Relaxed surfaces of Se3Zn4F2 (I41/amd)

Miller indices refer to the conventional cell with roughly a = 4.0 Å, c = 43.8 Å. A slab's termination, or an adsorbate's site, needn't be the most stable one. Unless it was free, the lattice is the bulk crystal's, which may come from another functional.

A (1 1 14) slab (20 F, 30 Se and 40 Zn atoms), relaxed in r2SCAN+rVV10:
90
Lattice="5.728 0 0 0 29.2111 0 0 0 24.3339" pbc="T T F"
F 3.955 12.146 7.143
F 3.205 26.751 7.143
Se 4.395 8.664 7.568
Se 2.765 23.27 7.568
Se 4.381 4.767 7.85
Se 2.779 19.372 7.85
Se 4.455 0.852 7.993
Se 2.705 15.458 7.993
Zn 3.241 10.606 8.103
Zn 3.919 25.211 8.103
Zn 3.263 6.77 8.474
Zn 4.018 13.567 8.466
Zn 3.897 21.375 8.474
Zn 3.142 28.173 8.466
Zn 3.266 2.812 8.617
Zn 3.894 17.417 8.617
F 1.428 10.224 8.908
F 0.004 24.829 8.908
Zn 0.003 8.766 9.541
F 3.038 12.062 9.453
Zn 1.429 23.372 9.541
F 4.122 26.667 9.453
Zn 5.72 4.823 9.864
Zn 1.44 19.428 9.864
Se 1.405 6.841 9.979
Se 0.027 21.446 9.979
Zn 5.668 0.848 10.098
Se 1.423 2.836 10.145
Zn 1.492 15.453 10.098
Se 0.009 17.442 10.145
Se 5.724 13.512 10.188
Se 1.436 28.118 10.188
Zn 1.349 11.555 10.5
Zn 0.083 26.161 10.5
F 5.674 10.165 10.975
F 1.486 24.771 10.975
F 4.237 8.113 11.056
F 2.923 22.718 11.056
Se 4.334 4.823 11.908
Zn 2.881 6.746 11.911
Se 2.826 19.429 11.908
Zn 4.279 21.351 11.911
Se 4.31 0.846 12.167
Zn 2.867 2.839 12.151
Zn 4.293 13.459 12.183
Se 2.85 15.452 12.167
Zn 4.293 17.445 12.151
Zn 2.867 28.065 12.183
Zn 4.279 9.553 12.423
Se 2.826 11.475 12.426
Zn 2.881 24.158 12.423
Se 4.334 26.081 12.426
F 2.923 8.186 13.278
F 4.237 22.791 13.278
F 1.486 6.133 13.359
F 5.674 20.739 13.359
Zn 0.083 4.743 13.834
Zn 1.349 19.349 13.834
Se 1.436 2.786 14.146
Se 5.724 17.392 14.146
Zn 5.668 0.845 14.236
Se 0.009 13.462 14.189
Zn 1.492 15.451 14.236
Se 1.423 28.068 14.189
Se 0.027 9.458 14.355
Se 1.405 24.063 14.355
Zn 1.44 11.476 14.469
Zn 5.72 26.081 14.469
Zn 1.429 7.532 14.793
Zn 0.003 22.138 14.793
F 4.122 4.237 14.881
F 3.038 18.842 14.881
F 0.004 6.075 15.426
F 1.428 20.68 15.426
Zn 3.894 13.487 15.717
Zn 3.266 28.092 15.717
Zn 3.142 2.731 15.868
Zn 3.897 9.529 15.86
Zn 4.018 17.337 15.868
Zn 3.263 24.134 15.86
Zn 3.919 5.693 16.231
Zn 3.241 20.298 16.231
Se 4.455 0.84 16.341
Se 2.705 15.446 16.341
Se 2.779 11.532 16.484
Se 4.381 26.137 16.484
Se 2.765 7.634 16.766
Se 4.395 22.24 16.766
F 3.205 4.153 17.191
F 3.955 18.758 17.191

A (1 1 18) slab (24 F, 36 Se and 48 Zn atoms), relaxed in r2SCAN+rVV10:
108
Lattice="5.728 0 0 0 33.4031 0 0 0 23.8353" pbc="T T F"
Se 2.695 14.028 6.897
Se 1.601 30.729 6.897
Se 1.53 1.223 7.241
F 0.777 8.568 7.165
Se 2.766 17.924 7.241
F 3.519 25.269 7.165
Se 1.512 5.106 7.398
F 2.852 10.537 7.413
Se 2.784 21.808 7.398
F 1.444 27.239 7.413
Zn 3.849 12.131 7.585
Zn 0.447 28.832 7.585
Zn 3.878 15.902 7.774
Zn 0.418 32.603 7.774
Zn 0.386 3.127 8.089
Zn 0.274 6.947 8.078
Zn 3.91 19.828 8.089
Zn 4.022 23.649 8.078
Zn 1.41 9.769 8.541
Zn 2.886 26.471 8.541
F 4.216 6.554 8.876
Se 0.025 11.76 8.914
F 0.08 23.255 8.876
Se 4.271 28.461 8.914
Zn 1.419 13.786 8.966
Zn 2.877 30.488 8.966
Zn 2.852 1.05 9.263
Se 5.719 15.752 9.292
Zn 1.444 17.752 9.263
Se 4.305 32.454 9.292
Zn 2.822 5.008 9.391
Zn 1.474 21.71 9.391
Se 4.255 3.046 9.587
F 0.274 8.217 9.606
Se 0.041 19.747 9.587
F 4.022 24.919 9.606
Zn 4.282 7.674 10.608
Se 2.851 9.597 10.574
Zn 0.014 24.375 10.608
Se 1.445 26.299 10.574
F 1.36 4.168 10.801
F 2.936 20.869 10.801
Zn 4.306 11.53 10.906
Zn 5.718 28.232 10.906
F 2.855 6.204 10.987
Se 2.869 13.537 10.976
F 1.441 22.905 10.987
Se 1.427 30.239 10.976
Se 1.465 0.81 11.292
Zn 4.289 15.532 11.31
Se 2.831 17.512 11.292
Zn 0.007 32.234 11.31
Zn 5.707 2.697 11.503
Zn 4.317 19.398 11.503
Zn 1.453 5.418 12.332
Zn 2.843 22.119 12.332
Se 5.695 7.304 12.544
Zn 1.425 9.283 12.525
Se 4.329 24.006 12.544
Zn 2.871 25.985 12.525
F 4.305 1.91 12.848
F 5.719 18.612 12.848
Se 0.005 11.278 12.859
Zn 1.442 13.285 12.929
Se 4.291 27.98 12.859
Zn 2.854 29.987 12.929
F 0.072 3.946 13.035
F 4.224 20.648 13.035
Zn 2.878 0.44 13.228
Zn 1.418 17.142 13.228
Se 5.715 15.218 13.261
Se 4.309 31.92 13.261
Se 2.905 5.068 14.248
F 3.137 16.598 14.229
Se 1.391 21.77 14.248
F 1.158 33.3 14.229
Zn 4.338 3.106 14.444
Zn 5.686 19.808 14.444
Se 2.855 9.064 14.543
Se 1.441 25.765 14.543
Zn 4.308 7.064 14.572
Zn 5.716 23.766 14.572
Zn 4.283 11.029 14.869
Se 2.889 13.056 14.921
Zn 0.013 27.731 14.869
Se 1.407 29.758 14.921
F 2.944 1.56 14.96
F 1.352 18.262 14.96
Zn 4.274 15.046 15.294
Zn 0.022 31.748 15.294
Zn 1.046 4.987 15.746
Zn 3.25 21.689 15.746
Zn 1.158 1.167 15.757
Zn 3.138 17.868 15.757
Zn 1.014 8.914 16.061
Zn 3.282 25.616 16.061
Zn 0.985 12.685 16.25
Zn 3.311 29.386 16.25
Se 5.648 3.008 16.437
F 5.716 14.279 16.423
Se 4.376 19.709 16.437
F 4.308 30.98 16.423
Se 5.63 6.892 16.594
Se 4.394 23.593 16.594
F 3.641 16.248 16.67
F 0.655 32.949 16.67
Se 5.559 10.788 16.938
Se 4.465 27.49 16.938

A (001) slab (4 F, 6 Se and 8 Zn atoms), relaxed in r2SCAN+rVV10:
18
Lattice="4.0503 0 0 0 4.0503 0 0 0 33.6987" pbc="T T F"
F 0 2.025 6.986
Zn 0 0 7.528
Se 2.025 0 8.797
Zn 2.025 2.025 10.159
Se 0 2.025 11.543
Zn 0 0 12.925
Se 2.025 0 14.295
Zn 2.025 2.025 15.59
F 0 2.025 16.105
F 2.025 2.025 17.594
Zn 0 2.025 18.109
Se 0 0 19.403
Zn 2.025 0 20.774
Se 2.025 2.025 22.155
Zn 0 2.025 23.54
Se 0 0 24.902
Zn 2.025 0 26.17
F 2.025 2.025 26.712

A (1 1 14) slab (32 F, 48 Se and 64 Zn atoms), relaxed in r2SCAN+rVV10 with the first 52 atoms held:
144
Lattice="5.728 0 0 0 29.2111 0 0 0 30.5829" pbc="T T F"
Zn 4.296 13.463 12.259
Zn 2.864 28.069 12.259
Se 2.864 11.483 12.359
Se 4.296 26.088 12.359
Zn 4.296 9.557 12.511
Zn 2.864 24.163 12.511
F 1.432 6.134 13.219
F 2.864 8.198 13.198
F 0 20.74 13.219
F 4.296 22.804 13.198
Zn 0 4.776 13.906
Zn 1.432 19.381 13.906
Se 1.432 2.85 14.057
Se 0 17.455 14.057
Zn 0 0.869 14.158
Se 0 13.486 14.25
Zn 1.432 15.475 14.158
Se 1.432 28.092 14.25
Zn 1.432 11.498 14.342
Zn 0 26.103 14.342
Se 0 9.517 14.442
Se 1.432 24.123 14.442
Zn 1.432 7.592 14.594
Zn 0 22.197 14.594
F 4.296 4.169 15.302
F 0 6.233 15.281
F 2.864 18.774 15.302
F 1.432 20.838 15.281
Zn 2.864 2.81 15.989
Zn 4.296 17.416 15.989
Se 4.296 0.884 16.14
Se 2.864 15.49 16.14
Zn 4.296 13.509 16.241
Zn 2.864 28.115 16.241
Se 2.864 11.521 16.333
Se 4.296 26.126 16.333
Zn 4.296 9.532 16.425
Zn 2.864 24.138 16.425
Se 2.864 7.552 16.525
Se 4.296 22.157 16.525
Zn 4.296 5.626 16.677
Zn 2.864 20.232 16.677
F 1.432 2.203 17.385
F 2.864 4.267 17.364
F 0 16.809 17.385
F 4.296 18.873 17.364
Zn 0 0.844 18.072
Zn 1.432 15.45 18.072
Se 0 13.524 18.223
Se 1.432 28.13 18.223
Zn 1.432 11.544 18.324
Zn 0 26.149 18.324
F 4.027 12.153 7.156
F 3.133 26.759 7.156
Se 4.405 8.693 7.587
Se 2.755 23.299 7.587
Se 4.401 4.774 7.875
Se 2.759 19.38 7.875
Se 4.446 0.856 7.975
Se 2.714 15.461 7.975
Zn 3.244 10.633 8.109
Zn 3.916 25.238 8.109
Zn 3.268 6.782 8.439
Zn 3.892 21.387 8.439
Zn 4.044 13.588 8.466
Zn 3.116 28.193 8.466
Zn 3.263 2.819 8.594
Zn 3.897 17.424 8.594
F 1.426 10.228 8.92
F 0.006 24.833 8.92
F 2.99 12.117 9.409
F 4.17 26.722 9.409
Zn 5.71 8.778 9.589
Zn 1.45 23.384 9.589
Zn 5.722 4.826 9.908
Se 1.404 6.846 9.926
Zn 1.438 19.432 9.908
Se 0.028 21.452 9.926
Zn 5.658 0.837 10.079
Se 1.415 2.83 10.113
Zn 1.502 15.442 10.079
Se 0.017 17.436 10.113
Se 5.707 13.53 10.228
Se 1.453 28.135 10.228
Zn 1.33 11.573 10.478
Zn 0.102 26.179 10.478
F 5.701 10.171 11.028
F 1.459 24.777 11.028
F 4.283 8.122 11.1
F 2.877 22.727 11.1
Zn 2.871 6.739 11.843
Zn 4.289 21.345 11.843
Se 4.315 4.823 11.956
Se 2.845 19.428 11.956
Zn 2.872 2.842 12.095
Zn 4.288 17.447 12.095
Se 4.306 0.85 12.153
Se 2.854 15.456 12.153
Se 5.718 9.552 18.43
Se 1.442 24.157 18.43
Zn 1.424 7.56 18.488
Zn 0.008 22.166 18.488
Se 5.709 5.579 18.627
Se 1.451 20.185 18.627
Zn 1.425 3.662 18.74
Zn 0.007 18.268 18.74
F 0.013 2.28 19.482
F 1.419 16.886 19.482
F 4.323 0.23 19.554
F 2.837 14.836 19.554
Zn 4.194 13.434 20.105
Zn 2.966 28.04 20.105
Se 2.843 11.477 20.355
Se 4.317 26.083 20.355
Se 2.881 7.572 20.47
Zn 4.366 9.565 20.504
Se 4.279 22.177 20.47
Zn 2.794 24.171 20.504
Se 2.892 3.556 20.657
Zn 4.302 5.576 20.675
Se 4.268 18.161 20.657
Zn 2.858 20.181 20.675
Zn 4.314 1.623 20.994
Zn 2.846 16.229 20.994
F 0.126 12.891 21.174
F 1.306 27.496 21.174
F 2.87 0.174 21.662
F 4.29 14.779 21.662
Zn 1.033 7.583 21.989
Zn 0.399 22.189 21.989
Zn 1.028 3.62 22.144
Zn 1.18 11.42 22.117
Zn 0.404 18.225 22.144
Zn 0.252 26.025 22.117
Zn 0.38 14.375 22.474
Zn 1.052 28.98 22.474
Se 5.577 9.546 22.608
Se 1.582 24.152 22.608
Se 5.623 5.628 22.708
Se 1.537 20.233 22.708
Se 5.619 1.709 22.996
Se 1.541 16.314 22.996
F 1.163 12.854 23.427
F 0.269 27.46 23.427

A (1 1 18) slab (36 F, 54 Se and 72 Zn atoms), relaxed in r2SCAN+rVV10 with the first 54 atoms held:
162
Lattice="5.728 0 0 0 33.4031 0 0 0 29.3" pbc="T T F"
Zn 1.432 5.411 12.435
Zn 2.864 22.113 12.435
Se 0 7.341 12.524
Se 4.296 24.042 12.524
F 4.296 1.927 12.71
Zn 1.432 9.318 12.672
F 0 18.628 12.71
Zn 2.864 26.02 12.672
Se 0 11.303 12.828
Se 4.296 28.004 12.828
F 0 3.977 12.947
F 4.296 20.679 12.947
Zn 1.432 13.287 12.985
Zn 2.864 29.989 12.985
Se 0 15.265 13.132
Se 4.296 31.966 13.132
Zn 2.864 0.493 13.222
Zn 1.432 17.194 13.222
Zn 4.296 3.201 14.256
Se 2.864 5.131 14.346
Zn 0 19.903 14.256
Se 1.432 21.832 14.346
Zn 4.296 7.108 14.494
F 2.864 16.418 14.532
Zn 0 23.81 14.494
F 1.432 33.12 14.532
Se 2.864 9.093 14.65
Se 1.432 25.794 14.65
F 2.864 1.767 14.768
Zn 4.296 11.077 14.806
F 1.432 18.469 14.768
Zn 0 27.779 14.806
Se 2.864 13.055 14.954
Zn 4.296 14.984 15.044
Se 1.432 29.756 14.954
Zn 0 31.686 15.044
Zn 1.432 0.991 16.078
Zn 2.864 17.693 16.078
Se 0 2.921 16.168
Se 4.296 19.622 16.168
Zn 1.432 4.898 16.315
Zn 2.864 21.6 16.315
F 0 14.208 16.353
F 4.296 30.91 16.353
Se 0 6.883 16.472
Se 4.296 23.584 16.472
Zn 1.432 8.867 16.628
F 4.296 16.259 16.59
Zn 2.864 25.569 16.628
F 0 32.96 16.59
Se 0 10.845 16.776
Se 4.296 27.546 16.776
Zn 1.432 12.774 16.865
Zn 2.864 29.476 16.865
Se 2.675 14 6.887
Se 1.621 30.701 6.887
Se 1.545 1.215 7.235
F 0.769 8.565 7.181
Se 2.751 17.916 7.235
F 3.527 25.266 7.181
Se 1.518 5.126 7.428
Se 2.778 21.828 7.428
F 2.842 10.508 7.453
F 1.454 27.21 7.453
Zn 3.836 12.109 7.576
Zn 0.46 28.81 7.576
Zn 3.863 15.886 7.727
Zn 0.433 32.588 7.727
Zn 0.389 3.13 8.037
Zn 3.907 19.831 8.037
Zn 0.238 6.948 8.088
Zn 4.058 23.65 8.088
Zn 1.399 9.747 8.584
Zn 2.897 26.448 8.584
F 4.179 6.58 8.894
Se 0.01 11.747 8.904
F 0.117 23.282 8.894
Se 4.286 28.449 8.904
Zn 1.411 13.764 8.968
Zn 2.885 30.465 8.968
Se 5.716 15.747 9.229
Se 4.308 32.448 9.229
Zn 2.862 1.05 9.266
Zn 1.434 17.751 9.266
Zn 2.796 5.027 9.449
Zn 1.5 21.729 9.449
Se 4.254 3.059 9.525
Se 0.042 19.761 9.525
F 0.257 8.221 9.613
F 4.039 24.922 9.613
Zn 4.259 7.696 10.629
Se 2.816 9.602 10.644
Zn 0.037 24.397 10.629
Se 1.48 26.304 10.644
F 1.405 4.176 10.851
Zn 4.29 11.522 10.885
F 2.891 20.877 10.851
Zn 0.006 28.224 10.885
Se 2.845 13.526 10.988
Se 1.451 30.227 10.988
F 2.89 6.192 11.062
F 1.406 22.894 11.062
Zn 4.267 15.512 11.206
Zn 0.029 32.213 11.206
Se 1.455 0.799 11.295
Se 2.841 17.5 11.295
Zn 5.719 2.707 11.414
Zn 4.305 19.409 11.414
Zn 5.719 15.478 17.886
Zn 4.305 32.18 17.886
Se 2.841 0.685 18.005
Se 1.455 17.387 18.005
Zn 4.267 2.674 18.094
Zn 0.029 19.375 18.094
F 2.89 11.993 18.238
F 1.406 28.695 18.238
Se 2.845 4.66 18.313
Se 1.451 21.361 18.313
Zn 4.29 6.663 18.415
F 1.405 14.01 18.449
Zn 0.006 23.365 18.415
F 2.891 30.712 18.449
Se 2.816 8.583 18.656
Zn 4.259 10.49 18.671
Se 1.48 25.285 18.656
Zn 0.037 27.192 18.671
F 0.257 9.965 19.687
F 4.039 26.666 19.687
Se 4.254 15.126 19.775
Se 0.042 31.828 19.775
Zn 2.796 13.158 19.851
Zn 1.5 29.86 19.851
Zn 1.434 0.434 20.034
Zn 2.862 17.136 20.034
Se 5.716 2.439 20.071
Se 4.308 19.141 20.071
Zn 1.411 4.422 20.332
Zn 2.885 21.123 20.332
Se 0.01 6.438 20.396
F 4.179 11.605 20.406
Se 4.286 23.14 20.396
F 0.117 28.307 20.406
Zn 1.399 8.439 20.716
Zn 2.897 25.14 20.716
Zn 0.238 11.238 21.212
Zn 4.058 27.939 21.212
Zn 0.389 15.056 21.263
Zn 3.907 31.757 21.263
Zn 3.863 2.3 21.573
Zn 0.433 19.001 21.573
Zn 3.836 6.077 21.724
Zn 0.46 22.778 21.724
F 2.842 7.677 21.847
F 1.454 24.379 21.847
Se 1.518 13.059 21.872
Se 2.778 29.761 21.872
Se 2.751 0.269 22.065
F 0.769 9.621 22.119
Se 1.545 16.971 22.065
F 3.527 26.322 22.119
Se 2.675 4.186 22.413
Se 1.621 20.887 22.413
